Relaxed point defects in Ba2PCuO5 (Pbcm)

Each is one defect in a periodic cell, named by the atoms that it adds and removes. Nearby atoms may have rearranged, and its site needn't be the most stable one. Unless it was free, the lattice is the bulk crystal's, which may come from another functional.

O in place of one P atom (Ba16Cu8O41P7, charge -1, atomic moments summing to 1.9 μB), loosely relaxed in r2SCAN:
72
Lattice="7.1026 -7.2712 0 -7.1026 -7.2712 0 0 0 -11.7591" pbc="T T T"
P -1.092 -9.09 -11.751
Ba -4.549 -8.966 -11.672
O 1.888 -4.244 -11.493
O 5.029 -7.973 -11.437
O -1.927 -7.905 -11.258
O -0.28 -12.989 -10.608
O -0.096 -9.452 -10.633
O 2.753 -11.3 -10.462
O 0.079 -5.664 -10.535
O -0.242 -2.126 -10.519
Ba 0.738 -11.231 -8.923
Cu -3.363 -3.757 -8.921
Cu -3.313 -10.967 -8.797
O -4.031 -9.214 -8.796
Ba -0.754 -7.471 -8.831
Ba 6.139 -7.488 -8.821
Cu 3.253 -7.329 -8.756
O 3.966 -5.568 -8.778
Ba 0.869 -3.792 -8.821
Cu -3.711 -7.361 -8.734
O 3.214 -9.18 -8.569
O -2.951 -5.646 -8.626
O 0.131 -13.12 -7.066
O -0.065 -9.383 -7.103
O 0.133 -5.699 -7.104
O -0.122 -2.071 -7.095
O 1.959 -11.588 -6.337
O -1.907 -7.916 -6.257
O 5.159 -7.903 -6.165
O 1.954 -4.263 -6.199
P 1.033 -12.728 -5.879
Ba -4.496 -9.051 -5.867
P -1.002 -9.111 -5.913
Ba 2.61 -9.135 -5.902
Ba -2.583 -5.459 -5.879
P 1.038 -5.456 -5.885
Ba 4.481 -5.462 -5.886
P -1.002 -1.805 -5.857
O -1.942 -10.287 -5.614
O 1.951 -6.653 -5.571
O -1.907 -3.002 -5.52
O -5.148 -6.599 -5.42
O 0.125 -12.334 -4.698
O -0.13 -8.843 -4.67
O 0.136 -5.212 -4.664
O -0.076 -1.528 -4.661
O -3.884 -9.027 -3.211
O -2.959 -5.282 -3.134
Cu 3.381 -10.837 -3.024
O 3.067 -8.985 -2.963
Cu 3.785 -7.233 -2.958
O 3.959 -5.363 -2.985
Cu 3.231 -3.611 -3.02
Ba -0.978 -10.696 -2.945
Cu -3.375 -7.177 -2.855
Ba 0.865 -7.127 -2.946
Ba -0.767 -3.445 -2.941
Ba -6.373 -6.945 -2.837
O -0.252 -8.78 -1.251
O -4.357 -6.898 -1.315
O -0.248 -12.425 -1.151
O 0.087 -5.244 -1.238
O -0.094 -1.477 -1.144
O -1.924 -3.017 -0.496
O -2.085 -10.207 -0.346
O 1.884 -6.674 -0.272
Ba 2.559 -9.217 -0.094
O 0.575 -12.767 -0.002
Ba -2.656 -5.47 -0.009
P 0.98 -5.457 -0.004
Ba 4.378 -5.452 -0.005
P -1.087 -1.828 -0.019

O in place of one P atom (Ba16Cu8O41P7, charge -2, atomic moments summing to 1 μB), loosely relaxed in r2SCAN:
72
Lattice="7.1026 -7.2712 0 -7.1026 -7.2712 0 0 0 -11.7591" pbc="T T T"
O 0.528 -12.776 -11.754
P -1.076 -9.097 -11.748
Ba -4.53 -8.97 -11.715
O 1.875 -4.248 -11.488
O 5.05 -7.961 -11.447
O -1.909 -7.908 -11.266
O -0.336 -12.95 -10.591
O -0.089 -9.448 -10.622
O 2.752 -11.31 -10.505
O 0.073 -5.664 -10.53
O -0.222 -2.107 -10.522
Ba 0.781 -11.223 -8.946
Cu -3.343 -3.774 -8.919
Cu -3.31 -10.958 -8.801
O -4.056 -9.231 -8.803
Ba -0.753 -7.466 -8.83
Ba 6.111 -7.492 -8.833
O 3.976 -5.548 -8.772
Ba 0.856 -3.782 -8.828
Cu -3.724 -7.386 -8.731
Cu 3.22 -7.283 -8.741
O 3.137 -9.128 -8.606
O -2.937 -5.702 -8.592
O 0.101 -13.101 -7.074
O -0.059 -9.385 -7.111
O 0.142 -5.697 -7.107
O -0.098 -2.053 -7.094
O 1.931 -11.583 -6.318
O -1.884 -7.918 -6.248
O 5.172 -7.903 -6.165
O 1.959 -4.265 -6.197
P 1.007 -12.732 -5.883
P -0.983 -9.117 -5.914
Ba 2.626 -9.139 -5.937
Ba -2.6 -5.459 -5.881
P 1.042 -5.46 -5.884
Ba 4.482 -5.46 -5.881
P -0.984 -1.801 -5.857
Ba -4.478 -9.056 -5.829
O -1.929 -10.289 -5.612
O 1.957 -6.656 -5.572
O -1.883 -3.002 -5.527
O -5.176 -6.61 -5.444
O 0.097 -12.361 -4.696
O -0.104 -8.864 -4.673
O 0.143 -5.22 -4.661
O -0.066 -1.528 -4.656
O -3.944 -9.058 -3.168
O -2.931 -5.222 -3.173
Cu 3.387 -10.808 -3.038
O 3.046 -8.964 -2.959
Cu 3.787 -7.233 -2.955
O 3.97 -5.372 -2.988
Cu 3.226 -3.631 -3.022
Ba -0.987 -10.704 -2.934
Cu -3.343 -7.15 -2.853
Ba 0.857 -7.131 -2.942
Ba -0.751 -3.449 -2.941
Ba -6.329 -6.961 -2.817
O -4.35 -6.89 -1.268
O -0.297 -12.471 -1.161
O -0.234 -8.798 -1.25
O 0.08 -5.251 -1.241
O -0.081 -1.479 -1.156
O -1.904 -3.01 -0.493
O -2.067 -10.219 -0.337
O 1.87 -6.676 -0.274
Ba 2.582 -9.229 -0.046
Ba -2.671 -5.454 -0.012
P 0.967 -5.46 -0.004
Ba 4.35 -5.454 -0.014
P -1.067 -1.82 -0.025

Ba in place of one O atom (Ba17Cu8O39P8, charge +2), loosely relaxed in r2SCAN:
72
Lattice="7.1026 -7.2712 0 -7.1026 -7.2712 0 0 0 -11.7591" pbc="T T T"
P -1.028 -9.2 -11.688
Ba -4.534 -9.059 -11.691
Ba -2.439 -5.551 -11.675
P 1.101 -5.508 -11.675
P -1.168 -1.943 -11.676
Ba 2.501 -9.099 -11.596
Ba 4.534 -5.494 -11.644
O -1.904 -7.997 -11.308
O 5.083 -7.999 -11.276
O 1.993 -4.311 -11.313
O 0.187 -13.016 -10.714
O -0.128 -9.536 -10.482
O 0.228 -5.87 -10.457
O -0.335 -2.35 -10.448
O 3.055 -9.189 -8.907
Cu 3.42 -7.301 -8.903
Cu -3.353 -3.698 -8.895
Ba 0.797 -11.287 -8.801
Cu -3.25 -10.957 -8.79
O -4.062 -9.21 -8.761
Ba -0.882 -7.565 -8.809
Ba 6.378 -7.543 -8.821
Cu -3.833 -7.34 -8.789
O -3.135 -5.572 -8.81
O 4.172 -5.567 -8.807
Ba 0.914 -3.934 -8.78
O -0.225 -9.525 -7.141
O 0.303 -5.944 -7.097
O -0.57 -2.552 -7.11
O 0.273 -13.072 -6.917
Ba 2.362 -8.924 -6.359
O 5.144 -7.923 -6.324
O -1.905 -7.93 -6.198
O 1.994 -4.302 -6.239
Ba -2.435 -5.432 -5.991
O 2.016 -11.478 -5.947
P -1.047 -9.164 -5.881
P 1.097 -5.489 -5.855
P -1.169 -1.886 -5.883
Ba -4.48 -9.074 -5.84
Ba 4.494 -5.471 -5.846
P 1.114 -12.711 -5.687
O -2.024 -10.278 -5.484
O -5.026 -6.561 -5.254
O 2.016 -6.606 -5.328
O -2.251 -2.824 -5.191
O 0.08 -5.138 -4.759
O -0.108 -1.616 -4.817
O -0.054 -8.939 -4.727
O 0.186 -12.413 -4.484
Cu 4.067 -9.059 -3.832
Ba 2.462 -11.458 -2.971
Ba -1.133 -10.674 -2.896
O -4.304 -8.904 -2.879
Cu -3.244 -7.355 -2.918
Ba 0.576 -7.122 -2.924
O -2.603 -5.63 -2.927
O 3.944 -5.072 -2.93
Cu 3.059 -3.453 -2.88
Ba -6.463 -7.28 -2.841
Ba -0.708 -3.586 -2.844
Cu 3.593 -6.837 -2.748
O 2.939 -8.567 -2.548
O 0.337 -12.277 -1.373
O -0.106 -8.921 -1.13
O 0.14 -5.209 -1.079
O -0.18 -1.644 -1.06
O -4.998 -6.486 -0.468
O -2.14 -3.039 -0.41
O -2.009 -10.316 -0.302
O 2.026 -6.653 -0.341
P 1.207 -12.523 -0.055

Ba in place of one Cu atom (Ba17Cu7O40P8, charge +1), relaxed in r2SCAN:
72
Lattice="7.1026 -7.2712 0 -7.1026 -7.2712 0 0 0 -11.7591" pbc="T T T"
P -0.995 -9.15 -11.745
P -1.051 -1.883 -11.611
O 2.013 -11.56 -11.53
O 1.884 -4.228 -11.489
O -1.883 -7.953 -11.373
O 5.188 -7.907 -11.368
O 0.122 -12.877 -10.594
O -0.079 -9.466 -10.553
O 0.014 -5.565 -10.522
O -0.183 -2.128 -10.352
Ba 1.092 -11.097 -8.822
Cu -3.022 -10.956 -8.82
O -3.906 -9.315 -8.82
O 2.861 -8.994 -8.821
Cu -3.72 -7.481 -8.82
Ba -0.724 -7.492 -8.822
Cu 3.257 -7.208 -8.82
Ba 6.352 -7.24 -8.822
O -3.177 -5.742 -8.824
O 4.135 -5.546 -8.82
Ba 1.242 -3.866 -8.822
Ba -2.282 -3.404 -8.819
O -0.18 -2.127 -7.289
O -0.079 -9.467 -7.091
O 0.013 -5.565 -7.121
O 0.124 -12.879 -7.049
O -1.884 -7.953 -6.273
O 5.187 -7.908 -6.278
O 1.885 -4.228 -6.154
O 2.016 -11.561 -6.116
P -1.052 -1.883 -6.033
P -0.996 -9.15 -5.899
Ba -4.452 -9.08 -5.884
Ba 4.437 -5.465 -5.859
P 0.913 -5.39 -5.879
O -2.044 -3.061 -5.875
P 1.015 -12.694 -5.812
Ba 2.534 -9.038 -5.846
Ba -2.672 -5.585 -5.732
O 1.802 -6.608 -5.582
O -1.957 -10.295 -5.536
O -5.244 -6.671 -5.482
O -0.161 -1.742 -4.795
O -0.106 -8.86 -4.673
O 0.002 -5.16 -4.658
O 0.104 -12.431 -4.604
Cu 3.236 -10.822 -2.94
Ba -0.926 -10.714 -2.942
O -4.119 -8.941 -2.94
O 3.08 -8.941 -2.941
Ba -6.436 -7.199 -2.942
Cu -3.423 -7.189 -2.94
Cu 3.744 -7.172 -2.939
Ba 0.779 -7.077 -2.942
O -3.135 -5.32 -2.941
O 3.949 -5.309 -2.941
Ba -0.955 -3.462 -2.941
Cu 3.226 -3.547 -2.94
O 0.102 -12.433 -1.281
O -0.104 -8.861 -1.212
O 0.001 -5.159 -1.226
O -0.157 -1.743 -1.088
O -5.246 -6.671 -0.401
O -1.956 -10.296 -0.348
O 1.803 -6.607 -0.304
P 1.013 -12.695 -0.072
Ba -2.674 -5.585 -0.148
Ba -4.451 -9.081 0.001
Ba 2.535 -9.037 -0.036
Ba 4.437 -5.464 -0.023
P 0.913 -5.391 -0.005
O -2.045 -3.06 -0.012

Cu in place of one O atom (Ba16Cu9O39P8, charge +1), loosely relaxed in r2SCAN:
72
Lattice="7.1026 -7.2712 0 -7.1026 -7.2712 0 0 0 -11.7591" pbc="T T T"
P 0.995 -5.454 -11.747
P -1.035 -1.781 -11.746
O 1.962 -11.546 -11.408
O 1.929 -4.295 -11.366
O -2.059 -7.914 -11.32
O 5.118 -7.914 -11.347
O 0.111 -13.015 -10.611
O -0.115 -9.301 -10.629
O 0.052 -5.729 -10.56
O -0.099 -2.071 -10.559
Ba 0.623 -11.038 -8.926
O 2.799 -9.086 -8.854
Cu -3.803 -7.68 -8.933
Cu -3.263 -11.144 -8.826
Cu 3.794 -10.637 -8.848
O -4.065 -9.489 -8.848
Ba -0.748 -7.49 -8.798
Ba 6.326 -7.425 -8.816
Cu 3.294 -7.308 -8.818
O 4.198 -5.676 -8.806
Ba 0.816 -3.823 -8.821
Cu -3.98 -5.537 -8.137
O -0.1 -2.094 -7.085
O 0.152 -12.969 -7.026
O -0.07 -9.413 -7.03
O 0.083 -5.737 -7.028
O 2.252 -11.697 -6.604
O -1.976 -7.974 -6.327
O 5.107 -7.954 -6.277
O 1.997 -4.316 -6.289
P 1.207 -12.68 -5.954
Ba -4.484 -9.127 -5.88
P -1.033 -9.103 -5.87
P 1.069 -5.467 -5.877
Ba 4.497 -5.484 -5.903
P -1.032 -1.819 -5.893
Ba 2.584 -9.157 -5.825
O 1.969 -6.668 -5.553
O -5.065 -6.635 -5.556
O -1.927 -10.295 -5.492
Ba -2.383 -5.573 -5.493
O -1.909 -3.03 -5.525
O 0.555 -12.092 -4.705
O -0.148 -1.464 -4.681
O -0.188 -8.713 -4.646
O 0.235 -5.134 -4.619
O 3.123 -9.001 -2.951
Ba -6.26 -6.986 -2.994
O 4.071 -5.365 -2.97
Cu 3.332 -10.876 -2.93
Ba -0.84 -10.667 -2.938
O -4.066 -9.011 -2.937
Cu -3.329 -7.275 -2.869
Cu 3.874 -7.248 -2.945
Ba 0.934 -7.065 -2.922
O -3.056 -5.384 -2.869
Cu 3.325 -3.612 -2.939
Ba -0.777 -3.361 -2.909
O 0.148 -12.392 -1.256
O -0.282 -8.668 -1.265
O 0.124 -5.153 -1.222
O -0.157 -1.439 -1.209
O -1.976 -10.253 -0.354
O -5.149 -6.621 -0.419
O 1.912 -6.641 -0.327
O -1.926 -2.983 -0.348
Ba -4.549 -9.122 -0.063
Ba -2.607 -5.465 -0.122
P 1.038 -12.715 -0.041
Ba 2.6 -9.082 -0.03
P -1.104 -9.033 -0.019
Ba 4.486 -5.462 -0.031

Cu in place of one O atom (Ba16Cu9O39P8, charge -1), loosely relaxed in r2SCAN:
72
Lattice="7.1026 -7.2712 0 -7.1026 -7.2712 0 0 0 -11.7591" pbc="T T T"
Ba 4.482 -5.433 -11.752
Ba -4.501 -9.088 -11.71
Ba 2.609 -9.086 -11.729
O 1.952 -11.555 -11.491
O 5.159 -7.898 -11.475
O -1.92 -7.937 -11.449
O 1.883 -4.29 -11.442
O 0.112 -12.982 -10.591
O -0.159 -9.484 -10.58
O 0.111 -5.829 -10.593
O -0.111 -2.062 -10.599
Ba 0.965 -11.14 -8.832
Cu 3.968 -10.349 -8.822
O -4.237 -9.511 -8.827
O 2.673 -8.875 -8.832
Cu -3.945 -7.629 -8.817
Ba -0.807 -7.587 -8.836
Ba 6.301 -7.421 -8.837
Cu 3.213 -7.147 -8.833
O 4.233 -5.609 -8.828
Cu -3.25 -5.404 -8.822
Ba 0.619 -3.86 -8.834
Cu 3.707 -3.86 -8.816
O 0.125 -12.99 -7.079
O -0.158 -9.483 -7.089
O 0.119 -5.834 -7.076
O -0.109 -2.058 -7.07
O 1.946 -11.554 -6.159
O -1.92 -7.936 -6.23
O 5.16 -7.898 -6.197
O 1.878 -4.285 -6.214
Ba -4.504 -9.085 -5.953
P -1.031 -9.135 -5.873
Ba 2.609 -9.083 -5.936
P 1.002 -5.495 -5.867
Ba 4.479 -5.433 -5.904
P -1.018 -1.807 -5.858
P 1.009 -12.732 -5.85
Ba -2.621 -5.473 -5.802
O -1.987 -10.273 -5.477
O -5.184 -6.643 -5.477
O 1.964 -6.635 -5.487
O -1.933 -2.991 -5.504
O 0.072 -12.465 -4.657
O -0.091 -8.855 -4.686
O 0.072 -5.239 -4.665
O -0.105 -1.541 -4.648
Ba -0.862 -10.731 -2.958
Ba 0.847 -7.15 -2.953
Ba -0.814 -3.463 -2.955
Cu 3.315 -10.741 -2.939
O -4.027 -8.875 -2.941
O 3.092 -8.874 -2.942
Ba -6.25 -7.099 -2.95
Cu -3.304 -7.129 -2.933
Cu 3.805 -7.11 -2.935
O -3.078 -5.247 -2.946
O 4.01 -5.236 -2.946
Cu 3.29 -3.472 -2.942
O 0.089 -12.451 -1.254
O -0.103 -1.546 -1.26
O -0.086 -8.861 -1.225
O 0.081 -5.231 -1.249
O -1.983 -10.277 -0.436
O -5.187 -6.645 -0.417
O 1.96 -6.636 -0.415
O -1.934 -2.992 -0.407
P 1.01 -12.728 -0.051
Ba -2.618 -5.475 -0.094
P -1.019 -1.808 -0.052
P -1.029 -9.137 -0.038
P 1.001 -5.493 -0.04

Cu in place of one Ba atom (Ba15Cu9O40P8, charge -1), loosely relaxed in r2SCAN:
72
Lattice="7.1026 -7.2712 0 -7.1026 -7.2712 0 0 0 -11.7591" pbc="T T T"
Ba -2.612 -5.522 -11.659
P 1.039 -5.515 -11.721
Ba 4.533 -5.518 -11.718
P -0.923 -1.85 -11.68
P -0.995 -9.279 -11.631
Ba 2.671 -9.155 -11.52
O 1.956 -4.317 -11.42
O -1.827 -8.024 -11.302
O 5.277 -7.932 -11.323
O 0.204 -12.816 -10.577
O 0.158 -5.775 -10.485
O 0.062 -2.057 -10.514
O -0.275 -9.726 -10.323
O -3.127 -5.639 -8.863
Cu -3.088 -10.997 -8.824
Cu -0.285 -11.003 -8.833
O -3.945 -9.289 -8.805
O 3.134 -9.209 -8.809
Ba -0.77 -7.551 -8.757
Cu -3.764 -7.411 -8.833
Cu 3.516 -7.38 -8.824
Ba 6.656 -7.258 -8.765
O 4.181 -5.625 -8.842
Ba 0.968 -3.856 -8.808
Cu -3.614 -3.801 -8.817
O -0.05 -12.275 -7.338
O 0.102 -5.711 -7.055
O -0.049 -2.118 -7.137
O -0.079 -9.312 -6.954
O -5.551 -6.657 -6.267
O -1.981 -7.881 -6.198
O 5.324 -7.842 -6.245
P 0.868 -12.556 -6.106
Ba 2.608 -9.068 -6.122
O 1.915 -4.267 -6.144
O 1.969 -11.513 -5.959
Ba -2.686 -5.417 -5.983
Ba -4.51 -9.036 -5.913
Ba 4.45 -5.419 -5.934
P -0.962 -1.834 -5.93
P -1.059 -9.055 -5.803
P 0.999 -5.468 -5.825
O -1.948 -2.972 -5.635
O -1.992 -10.24 -5.491
O 1.932 -6.651 -5.514
O -0.029 -12.582 -4.844
O -0.058 -1.665 -4.689
O 0.099 -5.235 -4.602
O -0.24 -8.76 -4.534
O -3.121 -5.217 -3.06
Cu 3.278 -10.702 -2.973
O -4.077 -8.831 -2.987
Ba -6.342 -7.146 -3.003
Cu -3.385 -7.061 -3.036
Cu 3.836 -7.064 -2.954
O 4.05 -5.189 -2.968
Cu 3.3 -3.437 -2.992
Ba -0.787 -10.789 -2.944
O 3.144 -8.826 -2.918
Ba 0.891 -7.206 -2.862
Ba -0.89 -3.526 -2.914
O 0.065 -12.581 -1.279
O 0.11 -5.275 -1.169
O -0.094 -1.614 -1.205
O 0.053 -9.011 -0.962
O -1.979 -10.334 -0.401
O -5.189 -6.702 -0.336
O 1.968 -6.697 -0.285
O -1.844 -3.057 -0.173
P 1.049 -12.714 -0.084
O 2.037 -11.551 -0.043
Ba -4.454 -9.119 -0.037

Cu in place of one P atom (Ba16Cu9O40P7, charge -4), loosely relaxed in r2SCAN:
72
Lattice="7.1026 -7.2712 0 -7.1026 -7.2712 0 0 0 -11.7591" pbc="T T T"
P -1.032 -9.081 -11.756
Ba 4.647 -5.487 -11.747
Ba -2.768 -5.448 -11.676
Cu 0.929 -13.346 -11.585
O 5.095 -8.051 -11.471
O 1.942 -4.257 -11.46
O -1.893 -7.881 -11.353
O 2.687 -11.249 -10.569
O -0.086 -9.387 -10.588
O 0.186 -5.746 -10.531
O -0.26 -2.278 -10.544
O -0.349 -12.985 -10.298
Ba 0.786 -11.269 -8.959
Ba 6.108 -7.561 -8.862
Cu -3.319 -3.685 -8.9
O -4.088 -9.176 -8.784
Ba -0.817 -7.472 -8.829
Cu -3.797 -7.326 -8.756
Ba 0.894 -3.826 -8.836
Cu -3.316 -10.875 -8.746
Cu 3.196 -7.168 -8.711
O 3.12 -9.005 -8.625
O -2.927 -5.671 -8.604
O 3.903 -5.446 -8.634
O 0.077 -13.129 -7.098
O -0.121 -9.41 -7.135
O 0.133 -5.714 -7.129
O -0.094 -2.127 -7.078
O 1.903 -11.598 -6.311
O -1.877 -7.91 -6.2
O 5.215 -7.937 -6.106
O 1.908 -4.273 -6.145
Ba 2.628 -9.15 -6.019
P 0.979 -12.761 -5.916
P -0.988 -9.129 -5.901
Ba -2.657 -5.47 -5.923
P 1.014 -5.492 -5.889
Ba 4.492 -5.471 -5.908
Ba -4.477 -9.072 -5.793
P -0.972 -1.868 -5.843
O -1.956 -10.279 -5.579
O 1.936 -6.685 -5.607
O -5.189 -6.645 -5.519
O -1.903 -3.047 -5.518
O 0.074 -12.409 -4.73
O -0.054 -8.9 -4.705
O 0.084 -5.303 -4.681
O -0.034 -1.657 -4.647
O 3.802 -5.248 -3.193
O -3.044 -5.186 -3.113
Cu 3.324 -10.734 -3.029
O -4.027 -8.911 -3.012
O 3.061 -8.879 -3.005
Cu 3.761 -7.114 -3.033
Cu 3.186 -3.494 -3.024
Ba -0.965 -10.803 -2.899
Ba 0.861 -7.174 -2.948
Cu -3.401 -7.059 -2.873
Ba -6.365 -7.017 -2.874
Ba -0.802 -3.549 -2.942
O -0.464 -12.697 -1.508
O -0.155 -8.825 -1.238
O 0.151 -5.252 -1.228
O -0.056 -1.636 -1.18
O -4.758 -6.687 -0.892
O -1.947 -3.078 -0.55
O -2.01 -10.211 -0.329
O 1.981 -6.66 -0.335
P -1.058 -1.931 -0.055
Ba 2.605 -9.182 -0.031
Ba -4.506 -8.99 -0.011
P 1.065 -5.475 -0.009

Cu in place of one P atom (Ba16Cu9O40P7, charge -3, atomic moments summing to 1 μB), loosely relaxed in r2SCAN:
72
Lattice="7.1026 -7.2712 0 -7.1026 -7.2712 0 0 0 -11.7591" pbc="T T T"
Cu 1.064 -12.743 -11.72
Ba 2.587 -9.231 -11.679
P -1.036 -9.072 -11.75
O 5.1 -8.004 -11.447
O 1.984 -4.267 -11.443
O -1.913 -7.882 -11.349
O 2.404 -11.582 -10.766
O -0.104 -9.371 -10.567
O 0.191 -5.737 -10.542
O -0.181 -2.162 -10.543
O -0.282 -12.86 -10.345
Cu -3.466 -3.921 -8.996
Ba 0.714 -11.176 -8.855
Ba 6.17 -7.445 -8.876
Cu -3.315 -11.087 -8.768
O -4.047 -9.351 -8.779
O 3.008 -9.254 -8.803
Cu -3.785 -7.505 -8.755
Ba -0.818 -7.435 -8.828
Cu 3.213 -7.407 -8.784
Ba 0.872 -3.8 -8.839
O 3.918 -5.673 -8.662
O -3.03 -5.799 -8.644
O 0.064 -13.081 -7.066
O -0.1 -9.315 -7.093
O 0.103 -5.689 -7.108
O -0.096 -2.084 -7.106
O 1.88 -11.568 -6.236
O -1.919 -7.895 -6.162
O 5.17 -7.931 -6.176
O 1.917 -4.27 -6.161
Ba 2.62 -9.13 -6.021
P 0.968 -12.75 -5.873
P -1 -9.091 -5.87
Ba -2.675 -5.461 -5.909
P 1.004 -5.473 -5.882
Ba 4.478 -5.472 -5.876
P -0.996 -1.842 -5.885
Ba -4.484 -9.079 -5.778
O -1.933 -10.279 -5.587
O 1.92 -6.673 -5.601
O -1.914 -3.035 -5.573
O -5.195 -6.637 -5.509
O 0.056 -12.437 -4.682
O -0.086 -8.865 -4.657
O 0.099 -5.26 -4.66
O -0.085 -1.606 -4.672
O 3.909 -5.266 -3.095
O -3.03 -5.189 -3.1
Cu 3.319 -10.737 -3.019
O -4.045 -8.931 -2.984
O 3.065 -8.884 -2.998
Cu 3.774 -7.132 -2.999
Cu 3.229 -3.516 -2.992
Ba -0.914 -10.774 -2.892
Ba 0.877 -7.151 -2.931
Cu -3.407 -7.07 -2.876
Ba -6.347 -7.022 -2.861
Ba -0.817 -3.505 -2.949
O -0.248 -12.587 -1.388
O -0.141 -8.804 -1.215
O 0.188 -5.214 -1.231
O -0.087 -1.591 -1.192
O -4.751 -6.633 -0.885
O -1.934 -3.053 -0.445
O -2.006 -10.201 -0.346
O 1.991 -6.675 -0.331
Ba -4.501 -8.987 -0.064
Ba -2.674 -5.478 -0.035
P 1.092 -5.473 -0.007
Ba 4.658 -5.467 -0.007
P -1.045 -1.877 -0.026

P in place of one O atom (Ba16Cu8O39P9, charge +1), loosely relaxed in r2SCAN:
72
Lattice="7.1026 -7.2712 0 -7.1026 -7.2712 0 0 0 -11.7591" pbc="T T T"
P -0.983 -9.081 -11.751
P 1.046 -5.438 -11.733
Ba -2.395 -5.347 -11.712
P -1.103 -1.849 -11.749
O 2.073 -11.582 -11.476
O -1.897 -7.884 -11.45
O 5.193 -7.85 -11.398
O 1.921 -4.215 -11.413
O -0.111 -9.361 -10.514
O 0.203 -5.793 -10.493
O -0.526 -2.407 -10.443
P -5.89 -6.787 -10.136
Cu -4 -7.129 -9.018
O -3.14 -5.448 -8.863
O 3.863 -5.438 -8.855
Ba 0.713 -11.141 -8.815
Cu -3.274 -10.821 -8.818
O 3.045 -9.091 -8.804
Ba -0.96 -7.522 -8.759
Cu 3.037 -7.168 -8.824
Ba 0.888 -3.842 -8.812
Cu -3.41 -3.595 -8.831
O -3.615 -8.992 -8.699
Ba 5.828 -7.685 -8.694
O -0.081 -13.016 -7.102
O -0.181 -9.42 -7.05
O 0.12 -5.76 -7.144
O -0.287 -2.223 -7.114
O 1.838 -11.591 -6.333
O 1.894 -4.269 -6.202
O -1.906 -7.905 -6.098
O 5.135 -7.941 -6.089
P 0.912 -12.763 -5.953
Ba -4.461 -9.089 -5.863
P 0.983 -5.475 -5.901
Ba 4.438 -5.439 -5.852
P -1.026 -9.126 -5.794
Ba 2.546 -9.122 -5.844
Ba -2.68 -5.461 -5.844
P -1.076 -1.901 -5.835
O -5.267 -6.685 -5.656
O 1.921 -6.642 -5.542
O -1.971 -10.279 -5.415
O -2.033 -3.028 -5.426
O 0.085 -12.484 -4.681
O 0.044 -5.228 -4.709
O -0.061 -1.677 -4.705
O -0.059 -8.911 -4.614
O -3.017 -5.129 -3.109
Cu -3.717 -10.683 -2.989
Cu 3.358 -10.653 -2.992
O -4.034 -8.821 -2.981
O 3.048 -8.792 -2.953
Ba -6.393 -7.172 -3.02
Ba 0.799 -7.09 -2.954
Cu -3.358 -7 -2.992
Ba -0.718 -10.822 -2.864
Cu 3.784 -7.054 -2.943
O 4.072 -5.187 -2.926
Ba -0.779 -3.488 -2.943
O -0.04 -8.847 -1.186
O 0.085 -5.18 -1.151
O -4.703 -6.422 -1.048
O 0 -1.583 -1.033
O 0.093 -12.711 -0.887
O -2.1 -2.853 -0.609
O 1.994 -6.573 -0.39
O -1.9 -10.269 -0.341
P 1.426 -12.898 -0.155
Ba -4.409 -9.028 -0.202
Ba 2.577 -9.048 -0.014
Ba 4.424 -5.428 -0.011

P in place of one O atom (Ba16Cu8O39P9, charge -1), loosely relaxed in r2SCAN:
72
Lattice="7.1026 -7.2712 0 -7.1026 -7.2712 0 0 0 -11.7591" pbc="T T T"
O 1.834 -11.528 -11.66
Ba -4.495 -9.09 -11.703
Ba 2.601 -9.091 -11.705
O 1.923 -4.29 -11.456
O -1.931 -7.949 -11.442
O 5.168 -7.924 -11.45
O 0.117 -13.023 -10.594
O -0.145 -9.466 -10.577
O 0.214 -5.882 -10.587
O -0.147 -2.125 -10.54
Ba 0.874 -11.183 -8.839
Cu -3.334 -10.918 -8.836
Cu 3.713 -10.472 -8.825
O -4.155 -9.256 -8.828
O 2.819 -8.814 -8.826
Ba -0.804 -7.556 -8.832
Ba 6.235 -7.464 -8.836
Cu -3.95 -7.365 -8.811
Cu 3.234 -7.036 -8.819
O 4.179 -5.442 -8.829
P -3.085 -5.349 -8.838
Ba 0.696 -3.924 -8.841
O 0.112 -13.023 -7.068
O -0.146 -9.467 -7.081
O 0.207 -5.87 -7.073
O -0.144 -2.125 -7.129
O -1.924 -7.945 -6.212
O 5.177 -7.922 -6.21
O 1.927 -4.289 -6.218
O 1.837 -11.528 -6.034
Ba -4.491 -9.083 -5.967
Ba 2.606 -9.085 -5.95
P -1.021 -9.135 -5.863
P 1.056 -5.503 -5.855
Ba 4.491 -5.457 -5.886
P -1.023 -1.854 -5.895
P 0.961 -12.759 -5.81
Ba -2.628 -5.496 -5.72
O -1.964 -10.286 -5.472
O -5.203 -6.658 -5.468
O -1.96 -3.016 -5.538
O 2.02 -6.63 -5.44
O -0.086 -8.852 -4.674
O 0.116 -5.225 -4.665
O -0.086 -1.62 -4.698
O -0.021 -12.578 -4.633
Ba -6.293 -7.189 -2.954
Cu -3.334 -7.129 -2.95
Ba 0.864 -7.144 -2.954
Ba -0.83 -10.759 -2.946
Cu 3.299 -10.733 -2.941
O -4.035 -8.881 -2.942
O 3.097 -8.866 -2.944
Cu 3.812 -7.104 -2.933
O -3.113 -5.244 -2.949
O 4.026 -5.23 -2.946
Ba -0.832 -3.484 -2.949
Cu 3.308 -3.472 -2.936
O -0.031 -12.593 -1.271
O -0.091 -8.845 -1.223
O 0.104 -5.234 -1.236
O -0.096 -1.613 -1.209
O 2.018 -6.63 -0.47
O -1.963 -10.29 -0.426
O -5.205 -6.662 -0.443
O -1.964 -3.018 -0.369
Ba -2.632 -5.5 -0.175
P 0.958 -12.764 -0.1
P 1.052 -5.506 -0.051
P -1.024 -9.136 -0.033
Ba 4.492 -5.451 -0.009
P -1.03 -1.854 -0.011
